Relaxed structures from a DFT study of O at the (10-13)[1-210] symmetric tilt grain boundary in hcp Ru

They can include metastable forms and reference structures, such as a clean host or a free molecule. Learned potentials proposed many of the starting structures, and made any amorphous part.

A slab (ORu132), relaxed in r2SCAN with the first 18 atoms held:
133
Lattice="8.1123 0 0 4.0562 8.2173 0 0 0 38.53" pbc="T T F"
Ru 3.381 5.483 18.54
Ru 6.085 5.483 18.54
Ru 8.789 5.483 18.54
Ru 2.029 1.065 18.611
Ru 4.733 1.065 18.611
Ru 7.437 1.065 18.611
Ru 2.029 3.547 19.868
Ru 4.733 3.547 19.868
Ru 7.437 3.547 19.868
Ru 4.733 7.319 19.875
Ru 7.437 7.319 19.875
Ru 10.141 7.319 19.875
Ru 2.029 1.07 21.126
Ru 4.733 1.07 21.126
Ru 7.437 1.07 21.126
Ru 3.381 5.483 21.204
Ru 6.085 5.483 21.204
Ru 8.789 5.483 21.204
Ru 2.04 0.896 6.498
Ru 4.744 0.896 6.498
Ru 7.448 0.896 6.498
Ru 4.742 4.678 6.707
Ru 7.446 4.679 6.707
Ru 10.15 4.679 6.707
Ru 4.742 7.172 7.532
Ru 7.446 7.172 7.532
Ru 10.15 7.172 7.532
Ru 3.391 2.722 7.72
Ru 6.096 2.722 7.72
Ru 8.8 2.722 7.72
Ru 3.39 5.124 8.798
Ru 6.094 5.124 8.799
Ru 8.798 5.124 8.798
Ru 2.037 0.652 8.99
Ru 4.741 0.652 8.99
Ru 7.446 0.652 8.99
Ru 2.036 3.12 9.997
Ru 4.74 3.12 9.997
Ru 7.444 3.12 9.997
Ru 4.741 6.898 10.194
Ru 7.445 6.898 10.194
Ru 10.149 6.898 10.194
Ru 0.684 1.119 11.21
Ru 3.389 1.119 11.21
Ru 6.093 1.119 11.21
Ru 3.387 4.875 11.41
Ru 6.091 4.875 11.41
Ru 8.796 4.875 11.41
Ru 6.091 7.314 12.409
Ru 8.796 7.314 12.409
Ru 11.5 7.314 12.409
Ru 2.034 2.89 12.634
Ru 4.738 2.89 12.634
Ru 7.442 2.891 12.635
Ru 4.738 5.337 13.651
Ru 7.442 5.337 13.651
Ru 10.146 5.337 13.651
Ru 0.682 0.89 13.836
Ru 3.386 0.89 13.836
Ru 6.09 0.89 13.836
Ru 3.385 3.334 14.871
Ru 6.089 3.334 14.871
Ru 8.793 3.334 14.871
Ru 6.088 7.103 15.048
Ru 8.792 7.103 15.048
Ru 11.496 7.103 15.048
Ru 2.032 1.337 16.026
Ru 4.736 1.336 16.026
Ru 7.44 1.337 16.026
Ru 4.735 5.094 16.297
Ru 7.439 5.095 16.298
Ru 10.143 5.095 16.298
Ru 4.735 7.535 17.251
Ru 7.439 7.535 17.251
Ru 10.143 7.535 17.251
Ru 8.789 3.081 17.549
Ru 3.381 3.081 17.55
Ru 6.085 3.081 17.551
Ru 3.38 3.078 22.198
Ru 6.084 3.079 22.198
Ru 8.788 3.078 22.2
Ru 4.734 7.538 22.491
Ru 7.437 7.537 22.491
Ru 10.142 7.537 22.491
Ru 4.733 5.104 23.441
Ru 7.437 5.101 23.447
Ru 10.142 5.102 23.447
Ru 2.029 1.344 23.71
Ru 4.734 1.348 23.706
Ru 7.438 1.344 23.71
Ru 6.084 7.106 24.685
Ru 8.79 7.106 24.683
Ru 11.495 7.106 24.685
Ru 3.381 3.34 24.874
Ru 6.087 3.34 24.874
Ru 8.79 3.342 24.869
Ru 0.677 0.882 25.908
Ru 3.38 0.883 25.905
Ru 6.087 0.883 25.905
Ru 4.734 5.319 26.108
Ru 7.44 5.324 26.104
Ru 10.141 5.323 26.105
Ru 2.027 2.879 27.117
Ru 4.734 2.883 27.109
Ru 7.441 2.879 27.117
Ru 6.089 7.326 27.328
Ru 8.791 7.342 27.309
Ru 11.493 7.326 27.328
Ru 3.383 4.892 28.337
Ru 6.085 4.892 28.337
Ru 8.79 4.893 28.342
Ru 0.678 1.116 28.538
Ru 3.378 1.11 28.533
Ru 6.091 1.11 28.533
Ru 4.734 6.867 29.528
Ru 7.436 6.877 29.562
Ru 10.145 6.877 29.563
Ru 2.026 3.122 29.729
Ru 4.734 3.123 29.728
Ru 7.443 3.122 29.729
Ru 4.736 0.742 30.737
Ru 2.043 0.704 30.817
Ru 7.43 0.704 30.818
Ru 8.79 5.108 30.93
Ru 3.384 5.17 30.997
Ru 6.085 5.169 30.997
Ru 3.383 2.678 31.822
Ru 6.085 2.677 31.822
Ru 8.791 2.655 31.831
Ru 4.736 7.101 32.022
Ru 7.377 7.089 32.111
Ru 10.207 7.091 32.111
O 8.791 7.095 33.349

A slab (ORu132), relaxed in r2SCAN with the first 18 atoms held:
133
Lattice="8.1123 0 0 4.0562 8.2173 0 0 0 38.53" pbc="T T F"
Ru 3.381 5.483 18.54
Ru 6.085 5.483 18.54
Ru 8.789 5.483 18.54
Ru 2.029 1.065 18.611
Ru 4.733 1.065 18.611
Ru 7.437 1.065 18.611
Ru 2.029 3.547 19.868
Ru 4.733 3.547 19.868
Ru 7.437 3.547 19.868
Ru 4.733 7.319 19.875
Ru 7.437 7.319 19.875
Ru 10.141 7.319 19.875
Ru 2.029 1.07 21.126
Ru 4.733 1.07 21.126
Ru 7.437 1.07 21.126
Ru 3.381 5.483 21.204
Ru 6.085 5.483 21.204
Ru 8.789 5.483 21.204
Ru 2.032 0.894 6.493
Ru 4.737 0.894 6.493
Ru 7.441 0.894 6.493
Ru 4.734 4.677 6.702
Ru 7.438 4.677 6.702
Ru 10.142 4.677 6.702
Ru 4.735 7.17 7.528
Ru 7.439 7.17 7.528
Ru 10.143 7.17 7.528
Ru 3.384 2.72 7.715
Ru 6.088 2.72 7.716
Ru 8.792 2.72 7.716
Ru 3.383 5.122 8.794
Ru 6.087 5.122 8.794
Ru 8.791 5.122 8.794
Ru 2.03 0.651 8.985
Ru 4.734 0.651 8.985
Ru 7.439 0.651 8.985
Ru 2.03 3.118 9.994
Ru 4.734 3.118 9.994
Ru 7.438 3.118 9.994
Ru 4.734 6.897 10.19
Ru 7.438 6.897 10.19
Ru 10.143 6.897 10.19
Ru 0.678 1.117 11.206
Ru 3.382 1.117 11.206
Ru 6.086 1.117 11.206
Ru 3.381 4.874 11.406
Ru 6.085 4.874 11.407
Ru 8.79 4.874 11.407
Ru 6.086 7.313 12.406
Ru 8.79 7.313 12.406
Ru 11.494 7.313 12.406
Ru 2.029 2.889 12.632
Ru 4.733 2.889 12.632
Ru 7.437 2.889 12.632
Ru 4.734 5.336 13.649
Ru 7.438 5.336 13.649
Ru 10.142 5.336 13.649
Ru 0.678 0.889 13.834
Ru 3.382 0.889 13.834
Ru 6.086 0.889 13.834
Ru 3.382 3.334 14.869
Ru 6.086 3.334 14.869
Ru 8.79 3.334 14.869
Ru 6.085 7.102 15.047
Ru 8.789 7.102 15.047
Ru 11.493 7.102 15.046
Ru 2.03 1.336 16.024
Ru 4.734 1.336 16.024
Ru 7.438 1.336 16.024
Ru 4.733 5.094 16.297
Ru 7.437 5.094 16.297
Ru 10.141 5.094 16.297
Ru 4.733 7.535 17.25
Ru 7.437 7.535 17.251
Ru 10.141 7.535 17.25
Ru 3.38 3.081 17.55
Ru 6.084 3.081 17.549
Ru 8.788 3.081 17.549
Ru 3.379 3.08 22.2
Ru 6.084 3.079 22.201
Ru 8.787 3.079 22.201
Ru 4.733 7.539 22.491
Ru 7.437 7.54 22.492
Ru 10.141 7.539 22.491
Ru 4.733 5.103 23.445
Ru 7.437 5.104 23.444
Ru 10.141 5.104 23.445
Ru 2.03 1.347 23.71
Ru 4.733 1.347 23.71
Ru 7.437 1.346 23.711
Ru 6.085 7.108 24.688
Ru 8.789 7.108 24.688
Ru 11.493 7.113 24.685
Ru 3.382 3.345 24.869
Ru 6.086 3.341 24.875
Ru 8.79 3.342 24.875
Ru 0.678 0.888 25.908
Ru 3.381 0.889 25.909
Ru 6.083 0.888 25.908
Ru 4.737 5.326 26.103
Ru 7.438 5.326 26.107
Ru 10.138 5.326 26.103
Ru 2.029 2.883 27.114
Ru 4.733 2.883 27.114
Ru 7.437 2.88 27.121
Ru 6.088 7.33 27.322
Ru 8.789 7.329 27.322
Ru 11.494 7.334 27.324
Ru 3.382 4.914 28.317
Ru 6.087 4.885 28.34
Ru 8.789 4.885 28.34
Ru 0.685 1.122 28.539
Ru 6.077 1.122 28.539
Ru 3.381 1.112 28.553
Ru 4.736 6.877 29.541
Ru 7.438 6.864 29.541
Ru 10.139 6.877 29.541
Ru 2.037 3.136 29.728
Ru 4.728 3.137 29.727
Ru 7.438 3.125 29.747
Ru 2.019 0.741 30.826
Ru 4.744 0.741 30.824
Ru 7.438 0.683 30.757
Ru 3.382 5.176 30.976
Ru 6.077 5.172 30.961
Ru 8.8 5.171 30.96
Ru 3.383 2.677 31.822
Ru 6.082 2.651 31.935
Ru 8.793 2.655 31.936
Ru 4.735 7.109 32.032
Ru 7.44 7.111 32.033
Ru 10.144 7.108 32.032
O 7.435 2.832 33.25

A slab (ORu132), relaxed in r2SCAN with the first 18 atoms held:
133
Lattice="8.1123 0 0 4.0562 8.2173 0 0 0 38.53" pbc="T T F"
Ru 3.381 5.483 18.54
Ru 6.085 5.483 18.54
Ru 8.789 5.483 18.54
Ru 2.029 1.065 18.611
Ru 4.733 1.065 18.611
Ru 7.437 1.065 18.611
Ru 2.029 3.547 19.868
Ru 4.733 3.547 19.868
Ru 7.437 3.547 19.868
Ru 4.733 7.319 19.875
Ru 7.437 7.319 19.875
Ru 10.141 7.319 19.875
Ru 2.029 1.07 21.126
Ru 4.733 1.07 21.126
Ru 7.437 1.07 21.126
Ru 3.381 5.483 21.204
Ru 6.085 5.483 21.204
Ru 8.789 5.483 21.204
Ru 2.031 0.897 6.493
Ru 4.735 0.897 6.493
Ru 7.439 0.897 6.493
Ru 4.733 4.68 6.702
Ru 7.437 4.68 6.702
Ru 10.141 4.68 6.702
Ru 4.734 7.173 7.527
Ru 7.438 7.173 7.527
Ru 10.142 7.173 7.527
Ru 3.383 2.723 7.715
Ru 6.087 2.723 7.715
Ru 8.791 2.723 7.715
Ru 3.382 5.125 8.794
Ru 6.086 5.125 8.794
Ru 8.79 5.125 8.794
Ru 2.03 0.653 8.985
Ru 4.734 0.653 8.985
Ru 7.438 0.653 8.985
Ru 2.029 3.12 9.993
Ru 4.733 3.12 9.993
Ru 7.437 3.12 9.993
Ru 4.734 6.899 10.19
Ru 7.438 6.899 10.19
Ru 10.142 6.899 10.19
Ru 0.677 1.119 11.206
Ru 3.382 1.119 11.206
Ru 6.086 1.119 11.206
Ru 3.381 4.875 11.406
Ru 6.085 4.875 11.406
Ru 8.789 4.875 11.406
Ru 6.085 7.314 12.406
Ru 8.79 7.314 12.405
Ru 11.494 7.314 12.405
Ru 2.028 2.89 12.631
Ru 4.732 2.89 12.631
Ru 7.436 2.89 12.631
Ru 4.733 5.337 13.649
Ru 7.437 5.337 13.649
Ru 10.141 5.337 13.649
Ru 0.677 0.89 13.834
Ru 3.381 0.89 13.834
Ru 6.085 0.89 13.834
Ru 3.381 3.334 14.868
Ru 6.085 3.334 14.868
Ru 8.789 3.334 14.869
Ru 6.084 7.103 15.046
Ru 8.788 7.103 15.046
Ru 11.492 7.103 15.046
Ru 2.029 1.336 16.024
Ru 4.733 1.336 16.025
Ru 7.437 1.336 16.024
Ru 4.732 5.094 16.297
Ru 7.436 5.095 16.297
Ru 10.141 5.095 16.297
Ru 7.437 7.535 17.25
Ru 10.141 7.535 17.25
Ru 4.733 7.535 17.25
Ru 3.379 3.081 17.548
Ru 6.084 3.081 17.549
Ru 8.788 3.08 17.549
Ru 3.379 3.079 22.198
Ru 6.083 3.079 22.198
Ru 8.787 3.078 22.199
Ru 4.733 7.538 22.492
Ru 7.438 7.538 22.492
Ru 10.141 7.538 22.492
Ru 4.732 5.103 23.444
Ru 7.437 5.103 23.445
Ru 10.14 5.102 23.445
Ru 2.028 1.345 23.71
Ru 4.732 1.345 23.713
Ru 7.437 1.344 23.71
Ru 6.085 7.106 24.688
Ru 8.788 7.11 24.689
Ru 11.493 7.106 24.689
Ru 3.379 3.343 24.869
Ru 6.087 3.343 24.869
Ru 8.789 3.342 24.871
Ru 0.676 0.887 25.905
Ru 3.382 0.887 25.91
Ru 6.082 0.887 25.909
Ru 4.733 5.323 26.104
Ru 7.439 5.326 26.102
Ru 10.139 5.327 26.101
Ru 2.03 2.883 27.122
Ru 4.732 2.876 27.111
Ru 7.434 2.883 27.123
Ru 6.084 7.332 27.32
Ru 8.789 7.324 27.338
Ru 11.494 7.332 27.321
Ru 3.377 4.893 28.333
Ru 6.088 4.893 28.332
Ru 8.789 4.893 28.333
Ru 0.676 1.12 28.535
Ru 3.377 1.111 28.546
Ru 6.087 1.111 28.546
Ru 4.733 6.88 29.526
Ru 7.432 6.867 29.539
Ru 10.145 6.867 29.54
Ru 2.022 3.142 29.741
Ru 4.733 3.124 29.719
Ru 7.444 3.142 29.741
Ru 2.017 0.734 30.797
Ru 4.733 0.731 30.791
Ru 7.451 0.734 30.797
Ru 3.424 5.15 30.972
Ru 6.041 5.15 30.972
Ru 8.788 5.163 31.109
Ru 3.385 2.681 31.825
Ru 6.08 2.678 31.825
Ru 8.789 2.659 31.843
Ru 4.734 7.112 32.013
Ru 7.421 7.085 32.058
Ru 10.16 7.083 32.059
O 8.788 5.993 33.013

A slab (ORu132), relaxed in r2SCAN with the first 18 atoms held:
133
Lattice="8.1123 0 0 4.0562 8.2173 0 0 0 38.53" pbc="T T F"
Ru 3.381 5.483 18.54
Ru 6.085 5.483 18.54
Ru 8.789 5.483 18.54
Ru 2.029 1.065 18.611
Ru 4.733 1.065 18.611
Ru 7.437 1.065 18.611
Ru 2.029 3.547 19.868
Ru 4.733 3.547 19.868
Ru 7.437 3.547 19.868
Ru 4.733 7.319 19.875
Ru 7.437 7.319 19.875
Ru 10.141 7.319 19.875
Ru 2.029 1.07 21.126
Ru 4.733 1.07 21.126
Ru 7.437 1.07 21.126
Ru 3.381 5.483 21.204
Ru 6.085 5.483 21.204
Ru 8.789 5.483 21.204
Ru 2.032 0.894 6.493
Ru 4.737 0.894 6.493
Ru 7.441 0.894 6.493
Ru 4.734 4.677 6.703
Ru 7.438 4.677 6.703
Ru 10.143 4.677 6.703
Ru 4.735 7.17 7.528
Ru 7.439 7.17 7.528
Ru 10.143 7.17 7.528
Ru 3.384 2.72 7.716
Ru 6.088 2.72 7.716
Ru 8.792 2.72 7.716
Ru 3.383 5.122 8.794
Ru 6.087 5.122 8.794
Ru 8.791 5.122 8.794
Ru 2.031 0.651 8.986
Ru 4.735 0.65 8.986
Ru 7.439 0.651 8.986
Ru 2.03 3.118 9.994
Ru 4.734 3.118 9.994
Ru 7.438 3.118 9.994
Ru 4.734 6.897 10.19
Ru 7.439 6.897 10.191
Ru 10.143 6.897 10.191
Ru 0.679 1.117 11.207
Ru 3.383 1.117 11.207
Ru 6.087 1.117 11.207
Ru 3.382 4.873 11.407
Ru 6.086 4.873 11.407
Ru 8.79 4.873 11.407
Ru 6.086 7.313 12.406
Ru 8.791 7.313 12.406
Ru 11.495 7.313 12.406
Ru 2.029 2.889 12.632
Ru 4.733 2.889 12.632
Ru 7.437 2.889 12.632
Ru 4.734 5.336 13.649
Ru 7.438 5.336 13.649
Ru 10.142 5.336 13.649
Ru 0.678 0.889 13.834
Ru 3.382 0.889 13.834
Ru 6.086 0.889 13.834
Ru 3.382 3.333 14.869
Ru 6.086 3.333 14.869
Ru 8.79 3.334 14.869
Ru 6.085 7.102 15.047
Ru 8.789 7.102 15.046
Ru 11.493 7.102 15.046
Ru 2.03 1.336 16.025
Ru 4.734 1.336 16.025
Ru 7.438 1.336 16.025
Ru 4.733 5.094 16.297
Ru 7.437 5.094 16.297
Ru 10.141 5.094 16.297
Ru 4.733 7.535 17.25
Ru 7.437 7.535 17.25
Ru 10.141 7.536 17.25
Ru 3.38 3.081 17.549
Ru 6.084 3.081 17.55
Ru 8.788 3.081 17.549
Ru 3.379 3.079 22.2
Ru 6.083 3.079 22.199
Ru 8.788 3.079 22.199
Ru 4.732 7.538 22.492
Ru 7.438 7.538 22.492
Ru 10.141 7.54 22.488
Ru 4.732 5.105 23.441
Ru 7.437 5.105 23.441
Ru 10.141 5.101 23.448
Ru 2.029 1.343 23.712
Ru 4.733 1.343 23.711
Ru 7.437 1.343 23.711
Ru 6.085 7.109 24.688
Ru 8.789 7.106 24.692
Ru 11.495 7.106 24.692
Ru 3.382 3.34 24.871
Ru 6.086 3.345 24.863
Ru 8.789 3.34 24.871
Ru 0.677 0.889 25.913
Ru 3.38 0.889 25.913
Ru 6.085 0.886 25.906
Ru 4.735 5.324 26.106
Ru 7.436 5.324 26.105
Ru 10.142 5.334 26.094
Ru 2.029 2.882 27.112
Ru 4.73 2.885 27.093
Ru 7.441 2.885 27.092
Ru 6.086 7.334 27.324
Ru 8.787 7.329 27.33
Ru 11.498 7.328 27.329
Ru 3.384 4.889 28.328
Ru 6.086 4.895 28.334
Ru 8.789 4.889 28.328
Ru 6.085 1.121 28.528
Ru 0.692 1.11 28.567
Ru 3.368 1.111 28.567
Ru 10.143 6.89 29.55
Ru 4.741 6.881 29.554
Ru 7.431 6.881 29.554
Ru 2.03 3.144 29.714
Ru 4.747 3.121 29.71
Ru 7.426 3.12 29.71
Ru 4.766 0.692 30.796
Ru 7.405 0.691 30.795
Ru 2.03 0.7 30.86
Ru 3.401 5.167 30.989
Ru 6.086 5.162 30.978
Ru 8.771 5.168 30.988
Ru 6.087 2.664 31.815
Ru 3.451 2.775 31.874
Ru 8.72 2.779 31.875
Ru 4.713 7.054 32.054
Ru 7.461 7.054 32.054
Ru 10.143 7.073 32.053
O 2.025 1.661 32.679

A slab (ORu132), relaxed in r2SCAN with the first 18 atoms held:
133
Lattice="8.1123 0 0 4.0562 8.2173 0 0 0 38.53" pbc="T T F"
Ru 3.381 5.483 18.54
Ru 6.085 5.483 18.54
Ru 8.789 5.483 18.54
Ru 2.029 1.065 18.611
Ru 4.733 1.065 18.611
Ru 7.437 1.065 18.611
Ru 2.029 3.547 19.868
Ru 4.733 3.547 19.868
Ru 7.437 3.547 19.868
Ru 4.733 7.319 19.875
Ru 7.437 7.319 19.875
Ru 10.141 7.319 19.875
Ru 2.029 1.07 21.126
Ru 4.733 1.07 21.126
Ru 7.437 1.07 21.126
Ru 3.381 5.483 21.204
Ru 6.085 5.483 21.204
Ru 8.789 5.483 21.204
O 8.793 7.214 6.033
Ru 1.986 0.932 6.486
Ru 7.49 0.931 6.486
Ru 4.737 0.958 6.535
Ru 7.425 4.594 6.677
Ru 10.16 4.595 6.677
Ru 4.734 4.681 6.689
Ru 7.41 7.114 7.508
Ru 10.175 7.115 7.508
Ru 4.736 7.185 7.528
Ru 3.372 2.735 7.722
Ru 6.101 2.736 7.721
Ru 8.794 2.699 7.741
Ru 3.38 5.125 8.781
Ru 6.093 5.126 8.78
Ru 8.793 5.101 8.78
Ru 2.037 0.641 8.986
Ru 7.434 0.641 8.986
Ru 4.736 0.662 9.031
Ru 2.034 3.124 10.01
Ru 4.735 3.112 9.999
Ru 7.436 3.124 10.01
Ru 4.736 6.901 10.194
Ru 7.441 6.893 10.172
Ru 10.143 6.894 10.173
Ru 0.68 1.118 11.203
Ru 3.381 1.118 11.216
Ru 6.091 1.118 11.215
Ru 3.382 4.875 11.401
Ru 6.087 4.875 11.401
Ru 8.791 4.88 11.404
Ru 6.091 7.312 12.4
Ru 8.791 7.321 12.424
Ru 11.492 7.311 12.4
Ru 2.03 2.889 12.635
Ru 4.735 2.894 12.643
Ru 7.439 2.889 12.634
Ru 4.735 5.333 13.644
Ru 7.44 5.336 13.648
Ru 10.142 5.336 13.648
Ru 0.678 0.886 13.833
Ru 3.381 0.886 13.834
Ru 6.088 0.886 13.834
Ru 3.383 3.331 14.866
Ru 6.087 3.331 14.866
Ru 8.791 3.333 14.87
Ru 6.084 7.1 15.044
Ru 8.79 7.101 15.047
Ru 11.495 7.101 15.044
Ru 2.03 1.336 16.025
Ru 4.734 1.339 16.028
Ru 7.438 1.336 16.025
Ru 4.733 5.098 16.302
Ru 7.437 5.094 16.297
Ru 10.141 5.094 16.296
Ru 4.734 7.537 17.25
Ru 7.437 7.535 17.25
Ru 10.143 7.535 17.251
Ru 3.38 3.082 17.55
Ru 6.084 3.082 17.55
Ru 8.788 3.082 17.549
Ru 3.379 3.079 22.199
Ru 6.083 3.079 22.199
Ru 8.788 3.079 22.199
Ru 4.733 7.538 22.492
Ru 7.437 7.538 22.492
Ru 10.141 7.539 22.492
Ru 4.733 5.104 23.445
Ru 7.437 5.104 23.445
Ru 10.141 5.104 23.445
Ru 2.029 1.346 23.71
Ru 4.733 1.346 23.71
Ru 7.437 1.346 23.71
Ru 6.085 7.11 24.687
Ru 8.789 7.11 24.687
Ru 11.493 7.11 24.687
Ru 3.381 3.345 24.869
Ru 6.085 3.345 24.869
Ru 8.79 3.345 24.869
Ru 0.676 0.889 25.908
Ru 3.38 0.889 25.908
Ru 6.084 0.889 25.908
Ru 4.733 5.324 26.106
Ru 7.437 5.324 26.106
Ru 10.141 5.324 26.106
Ru 2.029 2.882 27.114
Ru 4.733 2.882 27.114
Ru 7.437 2.882 27.114
Ru 6.086 7.332 27.325
Ru 8.79 7.332 27.325
Ru 11.494 7.332 27.325
Ru 3.381 4.897 28.336
Ru 6.085 4.897 28.336
Ru 8.79 4.897 28.336
Ru 0.677 1.12 28.538
Ru 3.381 1.121 28.538
Ru 6.085 1.121 28.538
Ru 4.733 6.872 29.541
Ru 7.438 6.872 29.541
Ru 10.142 6.872 29.541
Ru 2.03 3.128 29.727
Ru 4.734 3.128 29.727
Ru 7.438 3.128 29.727
Ru 2.03 0.726 30.811
Ru 4.735 0.726 30.811
Ru 7.439 0.726 30.811
Ru 3.381 5.176 30.996
Ru 6.085 5.176 30.996
Ru 8.79 5.176 30.996
Ru 3.381 2.685 31.822
Ru 6.085 2.685 31.822
Ru 8.789 2.685 31.822
Ru 4.735 7.116 32.034
Ru 7.439 7.116 32.034
Ru 10.143 7.116 32.034

A slab (ORu132), relaxed in r2SCAN with the first 18 atoms held:
133
Lattice="8.1123 0 0 4.0562 8.2173 0 0 0 38.53" pbc="T T F"
Ru 3.381 5.483 18.54
Ru 6.085 5.483 18.54
Ru 8.789 5.483 18.54
Ru 2.029 1.065 18.611
Ru 4.733 1.065 18.611
Ru 7.437 1.065 18.611
Ru 2.029 3.547 19.868
Ru 4.733 3.547 19.868
Ru 7.437 3.547 19.868
Ru 4.733 7.319 19.875
Ru 7.437 7.319 19.875
Ru 10.141 7.319 19.875
Ru 2.029 1.07 21.126
Ru 4.733 1.07 21.126
Ru 7.437 1.07 21.126
Ru 3.381 5.483 21.204
Ru 6.085 5.483 21.204
Ru 8.789 5.483 21.204
Ru 2.031 0.895 6.492
Ru 4.735 0.895 6.492
Ru 7.44 0.895 6.492
Ru 4.733 4.678 6.702
Ru 7.437 4.678 6.702
Ru 10.142 4.678 6.702
Ru 4.734 7.171 7.527
Ru 7.438 7.171 7.527
Ru 10.142 7.171 7.527
Ru 3.383 2.721 7.715
Ru 6.087 2.721 7.715
Ru 8.791 2.721 7.715
Ru 3.382 5.123 8.794
Ru 6.086 5.123 8.794
Ru 8.79 5.123 8.794
Ru 2.03 0.651 8.985
Ru 4.734 0.651 8.985
Ru 7.438 0.651 8.985
Ru 2.029 3.119 9.993
Ru 4.733 3.119 9.993
Ru 7.437 3.119 9.993
Ru 4.734 6.897 10.19
Ru 7.438 6.897 10.19
Ru 10.142 6.897 10.19
Ru 0.678 1.118 11.206
Ru 3.382 1.118 11.206
Ru 6.086 1.118 11.206
Ru 3.381 4.874 11.406
Ru 6.085 4.874 11.406
Ru 8.789 4.874 11.406
Ru 6.086 7.314 12.406
Ru 8.79 7.314 12.405
Ru 11.494 7.314 12.405
Ru 2.029 2.89 12.631
Ru 4.733 2.89 12.631
Ru 7.437 2.89 12.631
Ru 4.733 5.337 13.649
Ru 7.438 5.337 13.649
Ru 10.142 5.337 13.649
Ru 0.677 0.889 13.834
Ru 3.381 0.889 13.834
Ru 6.085 0.889 13.834
Ru 3.381 3.334 14.868
Ru 6.085 3.334 14.868
Ru 8.79 3.334 14.868
Ru 6.084 7.103 15.046
Ru 8.788 7.103 15.046
Ru 11.493 7.103 15.046
Ru 2.029 1.336 16.024
Ru 4.733 1.336 16.024
Ru 7.437 1.336 16.024
Ru 4.732 5.094 16.297
Ru 7.437 5.094 16.297
Ru 10.141 5.095 16.297
Ru 4.733 7.535 17.25
Ru 7.437 7.535 17.25
Ru 10.141 7.535 17.25
Ru 3.379 3.081 17.549
Ru 6.084 3.081 17.549
Ru 8.788 3.081 17.549
Ru 3.379 3.079 22.198
Ru 6.084 3.079 22.198
Ru 8.788 3.078 22.199
Ru 4.733 7.539 22.493
Ru 7.438 7.538 22.493
Ru 10.141 7.538 22.493
Ru 4.733 5.103 23.445
Ru 7.437 5.103 23.446
Ru 10.141 5.103 23.446
Ru 2.029 1.345 23.71
Ru 4.733 1.345 23.713
Ru 7.438 1.346 23.71
Ru 6.084 7.107 24.688
Ru 8.789 7.11 24.687
Ru 11.494 7.107 24.687
Ru 3.382 3.345 24.872
Ru 6.086 3.345 24.872
Ru 8.79 3.342 24.87
Ru 0.677 0.889 25.907
Ru 3.382 0.889 25.909
Ru 6.083 0.888 25.909
Ru 4.734 5.323 26.104
Ru 7.441 5.327 26.108
Ru 10.138 5.327 26.107
Ru 2.028 2.882 27.114
Ru 4.733 2.884 27.113
Ru 7.438 2.882 27.115
Ru 6.09 7.335 27.325
Ru 8.79 7.329 27.328
Ru 11.49 7.335 27.324
Ru 3.381 4.902 28.33
Ru 6.086 4.902 28.331
Ru 8.79 4.899 28.348
Ru 0.677 1.125 28.531
Ru 3.38 1.113 28.541
Ru 6.087 1.114 28.541
Ru 4.733 6.877 29.538
Ru 7.451 6.86 29.561
Ru 10.129 6.861 29.56
Ru 2.038 3.114 29.727
Ru 4.734 3.139 29.719
Ru 7.428 3.116 29.726
Ru 2.021 0.716 30.811
Ru 4.736 0.735 30.809
Ru 7.451 0.72 30.812
Ru 3.402 5.186 30.977
Ru 6.062 5.187 30.979
Ru 8.79 5.213 31.076
Ru 3.419 2.672 31.823
Ru 6.048 2.67 31.824
Ru 8.788 2.721 31.816
Ru 4.734 7.116 32.029
Ru 7.404 7.158 32.065
Ru 10.179 7.158 32.063
O 8.745 4.26 32.856
